Relaxed structures: Zn0.5625Cd0.4375Se/MgSe on Zn0.625Cd0.375Se(001)

Each layer is strained to the substrate's lattice, and an alloy is one quasirandom cell.

A superlattice of the two layers (Cd11Mg24Se48Zn13), relaxed in r2SCAN:
96
Lattice="8.235 0 0 0 8.235 0 0 0 35.8623" pbc="T T T"
Zn 0.023 0.023 0.611
Zn 4.093 0.026 0.602
Zn 0.027 4.094 0.671
Cd 4.086 4.102 0.66
Se 6.171 0.007 1.915
Se 2.062 0.09 2.009
Se 6.281 4.125 2.103
Se 1.952 4.007 2.201
Zn 2.035 1.977 3.589
Cd 6.181 1.997 3.635
Cd 2.046 6.233 3.615
Cd 6.191 6.254 3.632
Se 0.121 1.923 5.115
Se 3.983 1.938 5.092
Se 4.113 6.278 5.242
Se 0.005 6.279 5.266
Zn 0.034 0.031 6.666
Zn 4.073 0.036 6.659
Cd 0.05 4.054 6.659
Cd 4.064 4.061 6.657
Se 6.18 0.12 7.973
Se 2.042 0.004 8.102
Se 6.175 3.999 8.212
Se 2.057 4.118 8.349
Zn 2.036 1.987 9.579
Zn 6.202 1.982 9.571
Zn 2.033 6.253 9.583
Cd 6.204 6.25 9.573
Se 4.119 1.914 10.887
Se 0.002 2.023 10.984
Se 4.002 6.302 11.015
Se 0.117 6.194 11.109
Zn 0.035 0.032 12.443
Zn 4.079 0.035 12.445
Zn 0.039 4.072 12.391
Cd 4.071 4.065 12.391
Se 6.174 0.009 13.733
Se 6.284 4.114 13.796
Se 2.057 0.123 13.868
Se 1.945 3.989 13.937
Zn 2.03 2.035 15.416
Cd 6.19 2.042 15.406
Cd 2.04 6.194 15.373
Cd 6.198 6.2 15.382
Se 0.101 2.04 16.938
Se 4.006 2.061 16.889
Se 0.002 6.185 17.036
Se 4.119 6.177 16.989
Mg 4.097 0.026 18.446
Mg 4.098 4.095 18.444
Mg 0.017 0.021 18.491
Mg 0.019 4.091 18.463
Se 6.17 4.097 19.944
Se 2.071 0.009 19.999
Se 6.162 0.023 19.957
Se 2.064 4.112 19.986
Mg 6.173 6.175 21.448
Mg 2.063 2.064 21.502
Mg 6.173 2.063 21.487
Mg 2.063 6.176 21.486
Se 4.122 2.064 23.004
Se 8.231 2.064 22.999
Se 4.129 6.178 22.985
Se 8.224 6.179 22.979
Mg 4.121 4.126 24.502
Mg 8.234 4.127 24.5
Mg 4.121 8.234 24.5
Mg 8.233 8.234 24.499
Se 2.06 0.003 26.01
Se 6.177 0.004 26.013
Se 2.061 4.123 26.008
Se 6.176 4.123 26.012
Mg 2.065 2.065 27.521
Mg 6.174 2.065 27.521
Mg 2.065 6.179 27.52
Mg 6.173 6.179 27.52
Se 0 2.072 29.025
Se 4.121 2.065 29.043
Se 0.001 6.172 29.019
Se 4.12 6.179 29.038
Mg 8.232 0.001 30.512
Mg 8.232 4.126 30.544
Mg 4.125 0.001 30.552
Mg 4.125 4.125 30.558
Se 2.039 8.232 32.029
Se 6.201 8.225 32.049
Se 2.055 4.128 32.057
Se 6.185 4.135 32.077
Mg 2.032 2.051 33.536
Mg 6.208 2.051 33.551
Mg 2.034 6.192 33.56
Mg 6.211 6.192 33.602
Se 4.113 1.967 34.985
Se 4.101 6.276 35.032
Se 0.01 2.079 35.1
Se 0.029 6.16 35.149
